Relaxed structures from a DFT study of the 1/2⟨111⟩ edge dislocation in Ta (Im-3m)

They can include metastable forms and reference structures, such as a clean host or a free molecule. Learned potentials proposed many of the starting structures, and made any amorphous part.

A clean dipole's atoms and cell (Ta609), relaxed in PBEsol:
609
Lattice="41.2418 0 0 0.5287 32.5294 -2.6796 0 0 8.0389" pbc="T T T"
Ta 37.181 32.373 -2.667
Ta 40.142 32.507 -2.678
Ta 4.134 16.526 -1.361
Ta 6.894 16.631 -1.362
Ta 9.665 16.666 -1.351
Ta 26.211 20.63 -1.38
Ta 23.508 20.82 -1.388
Ta 20.797 20.982 -1.377
Ta 18.053 21.117 -1.366
Ta 15.279 21.228 -1.359
Ta 9.676 21.335 -1.352
Ta 12.483 21.305 -1.355
Ta 27.181 25.387 -1.404
Ta 24.128 25.556 -1.37
Ta 21.19 25.682 -1.359
Ta 6.825 25.946 -1.351
Ta 9.69 25.971 -1.351
Ta 0.929 30.341 -1.355
Ta 3.867 30.456 -1.359
Ta 6.788 30.538 -1.358
Ta 9.701 30.573 -1.351
Ta 37.176 16.096 -1.325
Ta 39.907 16.241 -1.338
Ta 17.924 16.358 -1.336
Ta 15.19 16.505 -1.335
Ta 12.435 16.621 -1.34
Ta 28.919 20.511 -1.349
Ta 31.623 20.542 -1.287
Ta 34.329 20.7 -1.278
Ta 37.036 20.87 -1.288
Ta 39.762 21.012 -1.309
Ta 1.278 21.134 -1.326
Ta 4.064 21.236 -1.339
Ta 6.867 21.309 -1.347
Ta 30.409 25.354 -1.298
Ta 33.535 25.448 -1.277
Ta 36.521 25.585 -1.308
Ta 39.438 25.694 -1.327
Ta 1.083 25.793 -1.341
Ta 18.297 25.79 -1.348
Ta 3.957 25.882 -1.348
Ta 12.555 25.947 -1.349
Ta 15.422 25.882 -1.347
Ta 27.379 29.92 -1.344
Ta 30.324 29.88 -1.324
Ta 33.273 29.95 -1.318
Ta 24.418 30.039 -1.342
Ta 36.24 30.073 -1.331
Ta 21.443 30.188 -1.334
Ta 39.212 30.209 -1.345
Ta 18.477 30.333 -1.33
Ta 12.615 30.542 -1.34
Ta 15.536 30.457 -1.332
Ta 6.199 9.504 -0.163
Ta 3.537 9.319 -0.087
Ta 8.806 9.608 -0.103
Ta 28.09 22.919 -0.149
Ta 25.482 23.098 -0.113
Ta 22.794 23.272 -0.067
Ta 18.992 0.014 0
Ta 4.289 0.236 -0.02
Ta 16.029 0.159 0.006
Ta 7.226 0.318 -0.02
Ta 10.151 0.334 -0.006
Ta 13.081 0.277 0.005
Ta 30.763 4.25 0.014
Ta 24.978 4.308 -0.001
Ta 27.872 4.253 0.006
Ta 33.656 4.298 0.016
Ta 22.071 4.403 -0.006
Ta 36.557 4.383 0.014
Ta 19.141 4.526 -0.007
Ta 39.475 4.492 0.01
Ta 1.181 4.617 -0.002
Ta 16.173 4.672 0.004
Ta 4.167 4.758 -0.022
Ta 13.169 4.83 0.017
Ta 7.172 4.884 -0.031
Ta 10.17 4.904 -0.005
Ta 25.082 8.921 0.015
Ta 27.916 8.87 0.013
Ta 30.754 8.866 0.011
Ta 33.591 8.908 0.005
Ta 22.258 9.005 0.021
Ta 36.421 8.986 -0.005
Ta 19.454 9.109 0.033
Ta 39.24 9.08 -0.02
Ta 0.793 9.188 -0.047
Ta 27.957 13.531 0.01
Ta 30.747 13.523 0.013
Ta 25.179 13.602 0.009
Ta 33.531 13.576 0.01
Ta 22.422 13.721 0.012
Ta 36.299 13.68 0.001
Ta 39.049 13.809 -0.01
Ta 19.686 13.864 0.018
Ta 0.539 13.953 -0.026
Ta 16.965 14.02 0.023
Ta 3.261 14.104 -0.035
Ta 14.247 14.187 0.024
Ta 5.986 14.254 -0.043
Ta 8.74 14.328 -0.022
Ta 11.509 14.305 0.013
Ta 27.975 18.209 -0.011
Ta 30.745 18.195 0.024
Ta 25.234 18.32 -0.025
Ta 33.495 18.276 0.042
Ta 36.219 18.429 0.034
Ta 22.516 18.486 -0.024
Ta 19.795 18.643 -0.019
Ta 38.942 18.58 0.024
Ta 0.433 18.723 0.009
Ta 17.06 18.788 -0.012
Ta 3.185 18.85 -0.002
Ta 14.305 18.91 -0.01
Ta 5.954 18.951 -0.011
Ta 8.74 18.999 -0.013
Ta 11.529 18.985 -0.01
Ta 38.692 23.342 0.043
Ta 20.032 23.401 -0.035
Ta 41.49 23.448 0.018
Ta 3.069 23.542 0.004
Ta 17.23 23.506 -0.022
Ta 5.899 23.617 -0.006
Ta 11.574 23.647 -0.014
Ta 14.408 23.593 -0.016
Ta 8.737 23.655 -0.012
Ta 29.334 27.613 0.006
Ta 32.332 27.642 0.032
Ta 26.335 27.679 -0.018
Ta 23.33 27.835 -0.006
Ta 35.338 27.774 0.02
Ta 38.32 27.914 0
Ta 20.359 27.983 0.006
Ta 41.265 28.038 -0.011
Ta 2.939 28.145 -0.015
Ta 17.426 28.107 0.006
Ta 5.839 28.228 -0.017
Ta 14.518 28.205 0.001
Ta 8.732 28.272 -0.014
Ta 11.623 28.264 -0.006
Ta 26.418 32.236 -0.005
Ta 29.347 32.184 0.007
Ta 32.272 32.207 0.02
Ta 23.472 32.349 -0.007
Ta 35.211 32.293 0.019
Ta 38.167 32.417 0.009
Ta 20.51 32.493 -0.002
Ta 16.687 9.236 0.063
Ta 13.993 9.404 0.105
Ta 30.664 22.91 0.124
Ta 35.942 23.214 0.083
Ta 11.382 9.594 0.158
Ta 33.272 23.034 0.154
Ta 26.882 1.972 1.34
Ta 23.962 2.054 1.332
Ta 21.023 2.175 1.329
Ta 0.29 2.322 1.344
Ta 18.059 2.319 1.333
Ta 3.262 2.458 1.329
Ta 15.084 2.468 1.341
Ta 6.228 2.578 1.317
Ta 9.176 2.641 1.326
Ta 12.122 2.592 1.344
Ta 24.071 6.631 1.346
Ta 26.938 6.569 1.349
Ta 32.668 6.578 1.35
Ta 35.536 6.645 1.347
Ta 21.197 6.721 1.347
Ta 38.411 6.734 1.34
Ta 41.299 6.834 1.325
Ta 2.979 6.944 1.306
Ta 5.976 7.087 1.272
Ta 9.12 7.164 1.309
Ta 32.621 11.216 1.346
Ta 35.423 11.291 1.337
Ta 38.207 11.396 1.325
Ta 40.962 11.518 1.307
Ta 2.443 11.663 1.286
Ta 5.15 11.836 1.278
Ta 7.857 11.986 1.289
Ta 27.05 15.892 1.34
Ta 24.293 16.003 1.335
Ta 21.557 16.149 1.335
Ta 18.833 16.306 1.341
Ta 40.816 16.291 1.337
Ta 2.305 16.436 1.323
Ta 16.103 16.458 1.345
Ta 5.052 16.567 1.318
Ta 13.355 16.589 1.342
Ta 7.817 16.652 1.32
Ta 10.589 16.66 1.332
Ta 27.114 20.577 1.304
Ta 24.41 20.759 1.292
Ta 21.703 20.932 1.298
Ta 18.972 21.074 1.311
Ta 2.204 21.17 1.349
Ta 16.207 21.194 1.319
Ta 4.997 21.265 1.338
Ta 7.804 21.323 1.331
Ta 10.612 21.331 1.326
Ta 13.417 21.284 1.323
Ta 28.216 25.359 1.289
Ta 25.122 25.506 1.302
Ta 22.163 25.642 1.317
Ta 40.402 25.728 1.347
Ta 2.042 25.825 1.336
Ta 19.259 25.755 1.329
Ta 4.914 25.907 1.331
Ta 13.51 25.929 1.331
Ta 16.379 25.853 1.333
Ta 7.78 25.96 1.329
Ta 10.645 25.968 1.329
Ta 28.361 29.894 1.339
Ta 25.408 29.994 1.335
Ta 22.434 30.138 1.343
Ta 37.231 30.117 1.344
Ta 19.463 30.287 1.349
Ta 40.201 30.255 1.331
Ta 1.91 30.382 1.323
Ta 16.514 30.419 1.349
Ta 4.842 30.487 1.32
Ta 13.587 30.518 1.342
Ta 7.76 30.556 1.323
Ta 10.672 30.57 1.333
Ta 29.795 1.947 1.351
Ta 32.709 1.987 1.358
Ta 35.632 2.073 1.359
Ta 38.571 2.189 1.354
Ta 29.803 6.549 1.35
Ta 18.306 6.828 1.357
Ta 15.373 6.953 1.368
Ta 12.333 7.121 1.402
Ta 27.005 11.21 1.354
Ta 29.812 11.185 1.351
Ta 24.207 11.284 1.358
Ta 21.431 11.393 1.364
Ta 18.684 11.525 1.375
Ta 15.971 11.685 1.387
Ta 13.268 11.874 1.381
Ta 10.56 12.004 1.354
Ta 29.82 15.853 1.352
Ta 32.591 15.895 1.362
Ta 35.349 16.004 1.36
Ta 38.088 16.143 1.351
Ta 29.82 20.503 1.355
Ta 32.527 20.584 1.398
Ta 35.231 20.76 1.4
Ta 37.941 20.921 1.385
Ta 40.678 21.055 1.364
Ta 31.461 25.356 1.417
Ta 34.545 25.502 1.388
Ta 37.499 25.623 1.366
Ta 31.305 29.894 1.361
Ta 34.258 29.986 1.358
Ta 7.066 9.571 2.493
Ta 26.354 23.023 2.534
Ta 1.715 9.229 2.619
Ta 4.435 9.372 2.577
Ta 1.447 14.002 2.649
Ta 4.168 14.158 2.641
Ta 6.9 14.29 2.639
Ta 28.956 22.915 2.601
Ta 23.699 23.221 2.603
Ta 20.959 23.36 2.635
Ta 40.601 0.024 2.677
Ta 17.015 0.112 2.684
Ta 2.32 0.157 2.666
Ta 14.06 0.243 2.686
Ta 5.27 0.27 2.659
Ta 8.202 0.331 2.663
Ta 11.126 0.322 2.679
Ta 28.836 4.246 2.688
Ta 25.943 4.285 2.68
Ta 31.727 4.261 2.695
Ta 34.622 4.323 2.695
Ta 23.042 4.368 2.675
Ta 37.527 4.417 2.693
Ta 20.121 4.482 2.672
Ta 40.454 4.532 2.686
Ta 17.167 4.62 2.679
Ta 2.172 4.663 2.671
Ta 5.169 4.808 2.65
Ta 14.174 4.778 2.692
Ta 8.171 4.9 2.658
Ta 11.17 4.891 2.684
Ta 26.026 8.899 2.694
Ta 28.862 8.863 2.692
Ta 31.7 8.875 2.689
Ta 34.535 8.931 2.682
Ta 23.198 8.975 2.698
Ta 37.362 9.016 2.67
Ta 20.386 9.072 2.707
Ta 40.175 9.114 2.653
Ta 17.604 9.191 2.732
Ta 9.658 9.6 2.681
Ta 28.886 13.521 2.69
Ta 31.676 13.533 2.692
Ta 26.103 13.572 2.688
Ta 34.456 13.606 2.687
Ta 23.339 13.677 2.69
Ta 37.218 13.721 2.677
Ta 20.596 13.814 2.695
Ta 39.961 13.855 2.664
Ta 17.871 13.967 2.702
Ta 15.153 14.132 2.703
Ta 9.664 14.331 2.67
Ta 12.425 14.277 2.701
Ta 28.897 18.193 2.68
Ta 31.666 18.211 2.714
Ta 26.143 18.272 2.655
Ta 34.405 18.323 2.72
Ta 23.421 18.431 2.656
Ta 37.127 18.48 2.712
Ta 20.703 18.591 2.658
Ta 39.851 18.629 2.699
Ta 17.974 18.741 2.666
Ta 1.348 18.767 2.684
Ta 4.106 18.888 2.674
Ta 15.226 18.873 2.669
Ta 6.882 18.974 2.667
Ta 9.67 19.001 2.667
Ta 12.457 18.966 2.67
Ta 36.851 23.259 2.75
Ta 39.621 23.379 2.712
Ta 1.187 23.48 2.693
Ta 18.167 23.473 2.655
Ta 4.011 23.57 2.679
Ta 6.845 23.634 2.671
Ta 12.52 23.634 2.666
Ta 15.35 23.567 2.662
Ta 9.682 23.658 2.667
Ta 27.335 27.645 2.667
Ta 30.333 27.613 2.694
Ta 33.332 27.677 2.713
Ta 24.329 27.783 2.67
Ta 36.336 27.821 2.693
Ta 21.345 27.936 2.683
Ta 39.306 27.957 2.675
Ta 0.998 28.076 2.667
Ta 18.4 28.069 2.686
Ta 3.907 28.176 2.664
Ta 6.804 28.247 2.663
Ta 12.587 28.249 2.676
Ta 15.485 28.176 2.682
Ta 9.695 28.275 2.668
Ta 27.396 32.211 2.677
Ta 30.321 32.183 2.692
Ta 33.25 32.229 2.7
Ta 24.457 32.306 2.672
Ta 36.195 32.332 2.696
Ta 21.498 32.443 2.676
Ta 39.154 32.461 2.685
Ta 14.883 9.34 2.765
Ta 12.252 9.551 2.844
Ta 34.151 23.103 2.8
Ta 31.535 22.921 2.859
Ta 7.017 7.141 3.936
Ta 24.937 2.022 4.014
Ta 27.854 1.957 4.023
Ta 30.766 1.954 4.034
Ta 33.682 2.011 4.038
Ta 22.005 2.131 4.009
Ta 36.609 2.109 4.037
Ta 39.556 2.232 4.031
Ta 19.05 2.269 4.011
Ta 1.28 2.368 4.019
Ta 16.077 2.419 4.018
Ta 4.254 2.503 4.004
Ta 7.212 2.609 3.996
Ta 10.157 2.637 4.015
Ta 13.107 2.556 4.025
Ta 25.027 6.606 4.027
Ta 27.893 6.557 4.029
Ta 30.758 6.553 4.03
Ta 33.623 6.596 4.029
Ta 22.157 6.689 4.026
Ta 36.494 6.673 4.025
Ta 19.272 6.791 4.032
Ta 39.372 6.767 4.016
Ta 1.025 6.869 3.997
Ta 16.357 6.909 4.043
Ta 3.965 6.985 3.978
Ta 10.243 7.163 4.039
Ta 27.94 11.196 4.033
Ta 30.748 11.189 4.029
Ta 33.556 11.236 4.023
Ta 25.138 11.254 4.036
Ta 36.354 11.324 4.013
Ta 22.353 11.353 4.042
Ta 39.128 11.435 3.999
Ta 0.632 11.564 3.979
Ta 3.346 11.717 3.961
Ta 6.05 11.896 3.959
Ta 8.758 12.01 3.986
Ta 11.462 11.975 4.049
Ta 27.972 15.87 4.023
Ta 30.744 15.858 4.036
Ta 33.512 15.925 4.042
Ta 25.209 15.959 4.016
Ta 36.264 16.049 4.037
Ta 22.467 16.099 4.013
Ta 38.998 16.192 4.026
Ta 0.484 16.341 4.011
Ta 19.74 16.253 4.019
Ta 17.015 16.408 4.025
Ta 3.219 16.482 4
Ta 14.274 16.55 4.023
Ta 5.972 16.603 3.997
Ta 11.512 16.645 4.016
Ta 8.741 16.664 4.004
Ta 28.018 20.536 3.992
Ta 25.311 20.694 3.975
Ta 22.606 20.877 3.973
Ta 19.886 21.03 3.987
Ta 0.356 21.095 4.038
Ta 3.133 21.205 4.024
Ta 17.132 21.157 3.996
Ta 5.931 21.289 4.015
Ta 8.74 21.332 4.009
Ta 11.548 21.321 4.005
Ta 14.349 21.258 4.002
Ta 26.14 25.445 3.968
Ta 29.288 25.357 4.011
Ta 23.143 25.6 3.994
Ta 20.223 25.719 4.005
Ta 38.471 25.659 4.04
Ta 17.337 25.822 4.012
Ta 41.365 25.761 4.022
Ta 3 25.854 4.013
Ta 5.869 25.929 4.009
Ta 14.466 25.907 4.012
Ta 8.735 25.968 4.008
Ta 11.6 25.96 4.01
Ta 29.343 29.88 4.026
Ta 32.288 29.918 4.042
Ta 26.393 29.954 4.014
Ta 35.248 30.028 4.033
Ta 23.426 30.088 4.02
Ta 20.452 30.238 4.027
Ta 38.222 30.163 4.018
Ta 41.187 30.299 4.007
Ta 2.889 30.42 4.001
Ta 17.494 30.378 4.03
Ta 5.816 30.515 4
Ta 14.561 30.49 4.025
Ta 8.731 30.568 4.005
Ta 11.643 30.56 4.016
Ta 13.372 7.058 4.066
Ta 19.596 11.478 4.05
Ta 16.873 11.628 4.064
Ta 14.168 11.809 4.064
Ta 30.721 20.514 4.058
Ta 33.429 20.638 4.08
Ta 36.134 20.817 4.076
Ta 38.849 20.968 4.057
Ta 32.497 25.39 4.1
Ta 35.536 25.545 4.058
Ta 5.324 9.433 5.231
Ta 7.937 9.604 5.188
Ta 27.219 22.955 5.192
Ta 3.305 0.198 5.342
Ta 6.249 0.297 5.338
Ta 9.177 0.337 5.348
Ta 3.168 4.71 5.344
Ta 6.173 4.853 5.325
Ta 9.171 4.908 5.346
Ta 38.302 9.048 5.345
Ta 41.107 9.15 5.324
Ta 2.631 9.272 5.285
Ta 40.872 13.903 5.339
Ta 2.354 14.052 5.326
Ta 5.076 14.209 5.318
Ta 7.818 14.314 5.326
Ta 27.057 18.235 5.339
Ta 24.327 18.374 5.335
Ta 21.609 18.539 5.336
Ta 18.886 18.693 5.343
Ta 16.145 18.832 5.348
Ta 13.382 18.941 5.35
Ta 7.81 18.99 5.346
Ta 10.6 18.997 5.348
Ta 24.595 23.164 5.27
Ta 21.88 23.317 5.303
Ta 19.102 23.438 5.331
Ta 16.291 23.537 5.339
Ta 7.791 23.647 5.349
Ta 13.464 23.615 5.344
Ta 10.628 23.655 5.346
Ta 25.331 27.728 5.345
Ta 1.97 28.112 5.345
Ta 4.874 28.203 5.343
Ta 7.768 28.262 5.344
Ta 0.347 0.07 5.353
Ta 18.003 0.064 5.362
Ta 15.043 0.203 5.366
Ta 12.102 0.303 5.362
Ta 29.799 4.245 5.371
Ta 24.011 4.336 5.356
Ta 26.908 4.266 5.362
Ta 32.691 4.277 5.375
Ta 21.098 4.441 5.352
Ta 35.589 4.352 5.375
Ta 38.5 4.454 5.371
Ta 0.194 4.574 5.362
Ta 18.156 4.572 5.355
Ta 15.175 4.723 5.367
Ta 12.169 4.868 5.374
Ta 24.139 8.946 5.376
Ta 26.971 8.882 5.373
Ta 29.808 8.862 5.371
Ta 32.646 8.89 5.367
Ta 21.321 9.038 5.383
Ta 35.479 8.957 5.358
Ta 18.526 9.149 5.401
Ta 15.78 9.285 5.433
Ta 27.029 13.548 5.368
Ta 29.816 13.518 5.371
Ta 24.257 13.637 5.369
Ta 32.604 13.551 5.371
Ta 35.379 13.641 5.363
Ta 21.508 13.766 5.372
Ta 38.135 13.764 5.353
Ta 18.777 13.915 5.38
Ta 16.059 14.075 5.382
Ta 13.338 14.236 5.384
Ta 10.588 14.323 5.361
Ta 29.821 18.188 5.372
Ta 32.582 18.238 5.4
Ta 35.313 18.375 5.397
Ta 38.034 18.53 5.388
Ta 40.762 18.676 5.373
Ta 2.265 18.81 5.361
Ta 5.029 18.922 5.351
Ta 29.808 22.919 5.385
Ta 37.769 23.301 5.416
Ta 40.554 23.415 5.383
Ta 2.127 23.512 5.367
Ta 4.955 23.595 5.356
Ta 28.333 27.625 5.357
Ta 31.333 27.623 5.383
Ta 34.336 27.724 5.386
Ta 22.336 27.886 5.359
Ta 37.33 27.869 5.365
Ta 19.378 28.027 5.366
Ta 40.287 27.998 5.351
Ta 16.454 28.143 5.363
Ta 13.552 28.23 5.358
Ta 10.659 28.272 5.351
Ta 28.372 32.194 5.36
Ta 31.296 32.191 5.376
Ta 25.439 32.268 5.352
Ta 34.229 32.258 5.38
Ta 22.486 32.395 5.354
Ta 13.116 9.477 5.496
Ta 10.513 9.606 5.46
Ta 32.406 22.963 5.542
Ta 35.043 23.162 5.457
Ta 4.96 7.03 6.647
Ta 8.052 7.167 6.627
Ta 4.248 11.774 6.638
Ta 6.953 11.947 6.641
Ta 28.825 1.948 6.707
Ta 25.91 1.995 6.697
Ta 31.737 1.968 6.715
Ta 34.656 2.04 6.718
Ta 22.985 2.091 6.689
Ta 37.589 2.148 6.715
Ta 20.038 2.221 6.689
Ta 40.542 2.277 6.707
Ta 2.271 2.414 6.694
Ta 17.068 2.369 6.695
Ta 5.243 2.544 6.679
Ta 14.094 2.515 6.703
Ta 8.195 2.631 6.678
Ta 11.138 2.621 6.701
Ta 25.983 6.585 6.707
Ta 28.848 6.55 6.709
Ta 31.713 6.563 6.709
Ta 34.58 6.619 6.708
Ta 23.114 6.659 6.705
Ta 37.452 6.703 6.702
Ta 20.236 6.755 6.708
Ta 40.334 6.8 6.69
Ta 1.999 6.906 6.671
Ta 17.335 6.867 6.72
Ta 14.382 7 6.734
Ta 26.07 11.23 6.715
Ta 28.875 11.187 6.712
Ta 31.685 11.2 6.707
Ta 23.279 11.317 6.719
Ta 34.491 11.262 6.7
Ta 20.511 11.434 6.726
Ta 37.282 11.358 6.689
Ta 40.047 11.476 6.673
Ta 1.539 11.611 6.652
Ta 17.777 11.575 6.739
Ta 15.069 11.745 6.746
Ta 12.366 11.93 6.736
Ta 9.659 12.016 6.69
Ta 26.129 15.922 6.697
Ta 28.896 15.857 6.707
Ta 31.668 15.872 6.719
Ta 23.379 16.049 6.693
Ta 34.432 15.962 6.72
Ta 20.648 16.201 6.696
Ta 1.394 16.389 6.687
Ta 11.297 7.157 6.756
Ta 1.334 0.114 8.028
